Relaxed structures: Pn-3m Ag2O(100) on P4/nmm PrOI(001)

4 cells of Ag2O(100) on 5 of PrOI(001), with [001] along [120]; the film is strained by −2.9% and −2.9% in the plane and +5.7% along its normal. The learned potential PET-MAD placed the film on the substrate, for up to three pairs of terminations. DFT then relaxed up to 6 Å on each side of the interface, with the rest of the substrate held and the rest of the film rigid, and the same atoms of each slab alone.

The interface (80 Ag, 20 I, 60 O and 20 Pr atoms), relaxed in r2SCAN+rVV10:
180
Lattice="4.1046 8.2093 0 -8.2093 4.1046 0 0 0 56" pbc="T T F"
I -6.155 4.103 7.516
I -2.05 4.103 7.516
I -6.155 8.208 7.516
I -2.05 8.208 7.516
I 2.054 8.208 7.516
Pr 0.004 2.047 9.453
Pr -4.101 6.152 9.453
Pr 0.004 6.152 9.453
Pr -4.101 10.256 9.453
Pr 0.004 10.256 9.453
O -2.05 2.049 10.66
O -8.205 4.103 10.661
O -4.1 4.103 10.661
O 0.004 4.103 10.661
O -6.154 6.154 10.66
O -2.05 6.154 10.66
O 2.055 6.154 10.66
O -4.1 8.208 10.661
O 0.004 8.208 10.661
O -2.05 10.258 10.66
Pr -6.157 4.105 11.878
Pr -2.052 4.105 11.878
Pr 2.052 4.105 11.878
Pr -2.052 8.209 11.878
Pr 2.052 8.209 11.878
I -4.105 2.052 13.757
I 0 2.052 13.757
I -4.105 6.157 13.757
I 0 6.157 13.757
I -4.105 10.262 13.757
I -6.157 4.105 16.878
I -2.052 4.105 16.878
I 2.052 4.105 16.878
I -2.052 8.209 16.878
I 2.052 8.209 16.878
Pr -4.105 2.052 18.757
Pr 0 2.052 18.757
Pr -4.105 6.157 18.757
Pr 0 6.157 18.757
Pr -4.105 10.262 18.757
O -4.102 4.106 19.943
O 0.001 4.101 19.937
O -2.054 6.155 19.939
O 2.055 6.159 19.928
O -4.106 8.207 19.938
O 0.004 8.217 19.932
O -2.052 10.264 19.928
O -0.002 0.004 19.955
O -2.051 2.053 19.954
O -6.162 6.155 19.955
Pr -6.153 4.09 21.118
Pr -2.041 4.101 21.121
Pr 2.048 4.114 21.119
Pr -2.045 8.216 21.109
Pr 2.047 8.205 21.127
I 0.036 6.216 22.943
I -4.15 2.089 23.024
I -4.072 6.132 22.962
I -4.125 10.232 22.976
I -0.022 2.049 23.1
Ag -0.888 3.819 25.07
Ag -1.981 10.639 25.235
Ag 1.975 6.935 25.393
Ag -4.816 6.745 25.601
O 1.254 8.997 25.567
O -7.429 4.074 25.703
O -1.418 5.784 25.666
O -5.573 8.888 25.725
Ag -0.366 9.107 26.811
Ag -1.683 1.878 26.871
Ag -3.868 9.017 26.935
Ag 1.277 3.824 26.996
Ag -5.998 4.64 26.992
Ag -2.857 5.375 26.98
Ag -0.068 6.32 27.202
Ag 3.7 7.637 27.429
O -2.079 9.173 28.01
O -0.299 2.926 28.064
O -4.414 4.99 28.238
O 1.718 7.006 28.188
Ag 0.445 1.511 29.397
Ag -0.664 4.473 29.418
Ag 2.466 5.591 29.443
Ag -4.652 6.611 29.436
Ag -1.568 7.686 29.387
Ag 1.467 8.6 29.449
Ag -2.471 10.723 29.355
Ag -3.661 3.543 29.458
O -2.914 2.058 30.628
O -7.018 4.11 30.628
O -0.861 6.163 30.628
O -4.966 8.215 30.628
Ag -1.374 2.571 31.878
Ag 1.704 3.597 31.878
Ag -5.479 4.623 31.878
Ag -2.401 5.65 31.878
Ag 0.678 6.676 31.878
Ag 3.756 7.702 31.878
Ag -3.427 8.728 31.878
Ag -0.348 9.754 31.878
O 0.165 3.084 33.127
O -3.94 5.136 33.127
O 2.217 7.189 33.127
O -1.888 9.241 33.127
Ag 0.678 1.545 34.377
Ag -3.427 3.597 34.377
Ag -0.348 4.623 34.377
Ag 2.73 5.65 34.377
Ag -4.453 6.676 34.377
Ag -1.375 7.702 34.377
Ag 1.704 8.728 34.377
Ag -2.401 10.78 34.377
O -2.914 2.058 35.626
O -7.018 4.11 35.626
O -0.861 6.163 35.626
O -4.966 8.215 35.626
Ag -1.374 2.571 36.876
Ag 1.704 3.597 36.876
Ag -5.479 4.623 36.876
Ag -2.401 5.65 36.876
Ag 0.678 6.676 36.876
Ag 3.756 7.702 36.876
Ag -3.427 8.728 36.876
Ag -0.348 9.754 36.876
O 0.165 3.084 38.125
O -3.94 5.136 38.125
O 2.217 7.189 38.125
O -1.888 9.241 38.125
Ag 0.678 1.545 39.375
Ag -3.427 3.597 39.375
Ag -0.348 4.623 39.375
Ag 2.73 5.65 39.375
Ag -4.453 6.676 39.375
Ag -1.375 7.702 39.375
Ag 1.704 8.728 39.375
Ag -2.401 10.78 39.375
O -2.914 2.058 40.624
O -7.018 4.11 40.624
O -0.861 6.163 40.624
O -4.966 8.215 40.624
Ag -1.374 2.571 41.873
Ag 1.704 3.597 41.873
Ag -5.479 4.623 41.873
Ag -2.401 5.65 41.873
Ag 0.678 6.676 41.873
Ag 3.756 7.702 41.873
Ag -3.427 8.728 41.873
Ag -0.348 9.754 41.873
O 0.165 3.084 43.123
O -3.94 5.136 43.123
O 2.217 7.189 43.123
O -1.888 9.241 43.123
Ag 0.673 1.521 44.357
Ag -3.432 3.573 44.357
Ag -0.358 4.622 44.394
Ag 2.725 5.626 44.357
Ag -4.462 6.674 44.394
Ag -1.379 7.678 44.357
Ag 1.695 8.726 44.394
Ag -2.41 10.778 44.394
O -2.931 2.057 45.655
O -7.036 4.109 45.655
O -0.879 6.162 45.655
O -4.984 8.214 45.655
Ag -1.374 2.811 46.816
Ag 1.525 3.769 46.81
Ag -5.479 4.864 46.816
Ag -2.579 5.822 46.81
Ag 0.678 6.916 46.816
Ag 3.578 7.874 46.81
Ag -3.426 8.968 46.816
Ag -0.527 9.926 46.81
O -0.01 3.56 48.142
O -4.115 5.613 48.142
O 2.042 7.665 48.142
O -2.062 9.717 48.142
Ag 0.664 1.518 48.431
Ag -3.441 3.57 48.431
Ag 2.716 5.622 48.431
Ag -1.388 7.675 48.431

The strained slab of Pn-3m Ag2O(100) alone (80 Ag and 40 O atoms), relaxed in r2SCAN+rVV10:
120
Lattice="4.1046 8.2093 0 -8.2093 4.1046 0 0 0 38.4" pbc="T T F"
Ag -1.113 4.094 7.713
Ag -4.873 6.837 7.741
Ag 2.015 6.989 7.73
Ag -2.228 10.664 7.803
O -1.451 6.207 7.873
O 1.277 9.049 7.854
O -5.561 8.959 8.002
O -7.46 4.268 8.059
Ag -1.593 1.863 9.111
Ag -0.352 9.176 9.072
Ag 1.267 3.878 9.249
Ag -2.869 5.716 9.2
Ag -5.946 4.789 9.282
Ag -3.899 8.971 9.301
Ag -0.063 6.404 9.471
Ag 3.757 7.63 9.79
O -0.271 2.933 10.347
O -2.051 9.185 10.315
O -4.304 5.042 10.492
O 1.734 7.008 10.499
Ag 0.468 1.528 11.696
Ag -3.601 3.57 11.728
Ag -0.638 4.498 11.687
Ag 2.466 5.591 11.747
Ag -4.61 6.615 11.741
Ag -1.54 7.699 11.688
Ag -2.422 10.736 11.663
Ag 1.481 8.604 11.752
O -2.912 2.061 12.927
O -7.017 4.113 12.927
O -0.86 6.166 12.927
O -4.965 8.218 12.927
Ag -1.373 2.574 14.176
Ag 1.705 3.6 14.176
Ag -5.478 4.626 14.176
Ag -2.399 5.653 14.176
Ag 0.679 6.679 14.176
Ag 3.758 7.705 14.176
Ag -3.425 8.731 14.176
Ag -0.347 9.757 14.176
O 0.166 3.087 15.425
O -3.939 5.139 15.425
O 2.219 7.192 15.425
O -1.886 9.244 15.425
Ag 0.679 1.548 16.675
Ag -3.425 3.6 16.675
Ag -0.347 4.626 16.675
Ag 2.732 5.653 16.675
Ag -4.452 6.679 16.675
Ag -1.373 7.705 16.675
Ag 1.705 8.731 16.675
Ag -2.399 10.783 16.675
O -2.912 2.061 17.924
O -7.017 4.113 17.924
O -0.86 6.166 17.924
O -4.965 8.218 17.924
Ag -1.373 2.574 19.174
Ag 1.705 3.6 19.174
Ag -5.478 4.626 19.174
Ag -2.399 5.653 19.174
Ag 0.679 6.679 19.174
Ag 3.758 7.705 19.174
Ag -3.425 8.731 19.174
Ag -0.347 9.757 19.174
O 0.166 3.087 20.423
O -3.939 5.139 20.423
O 2.219 7.192 20.423
O -1.886 9.244 20.423
Ag 0.679 1.548 21.673
Ag -3.425 3.6 21.673
Ag -0.347 4.626 21.673
Ag 2.732 5.653 21.673
Ag -4.452 6.679 21.673
Ag -1.373 7.705 21.673
Ag 1.705 8.731 21.673
Ag -2.399 10.783 21.673
O -2.912 2.061 22.922
O -7.017 4.113 22.922
O -0.86 6.166 22.922
O -4.965 8.218 22.922
Ag -1.373 2.574 24.172
Ag 1.705 3.6 24.172
Ag -5.478 4.626 24.172
Ag -2.399 5.653 24.172
Ag 0.679 6.679 24.172
Ag 3.758 7.705 24.172
Ag -3.425 8.731 24.172
Ag -0.347 9.757 24.172
O 0.166 3.087 25.421
O -3.939 5.139 25.421
O 2.219 7.192 25.421
O -1.886 9.244 25.421
Ag 0.674 1.524 26.655
Ag -3.43 3.576 26.655
Ag -0.356 4.625 26.692
Ag 2.727 5.629 26.655
Ag -4.461 6.677 26.692
Ag -1.378 7.681 26.655
Ag 1.696 8.729 26.692
Ag -2.408 10.781 26.692
O -2.93 2.06 27.953
O -7.035 4.112 27.953
O -0.878 6.165 27.953
O -4.982 8.217 27.953
Ag -1.372 2.814 29.114
Ag 1.527 3.772 29.108
Ag -5.477 4.867 29.114
Ag -2.578 5.825 29.108
Ag 0.68 6.919 29.114
Ag 3.579 7.877 29.108
Ag -3.425 8.971 29.114
Ag -0.526 9.929 29.108
O -0.008 3.563 30.44
O -4.113 5.616 30.44
O 2.044 7.668 30.44
O -2.061 9.72 30.44
Ag 0.665 1.521 30.729
Ag -3.439 3.573 30.729
Ag 2.718 5.625 30.729
Ag -1.387 7.678 30.729
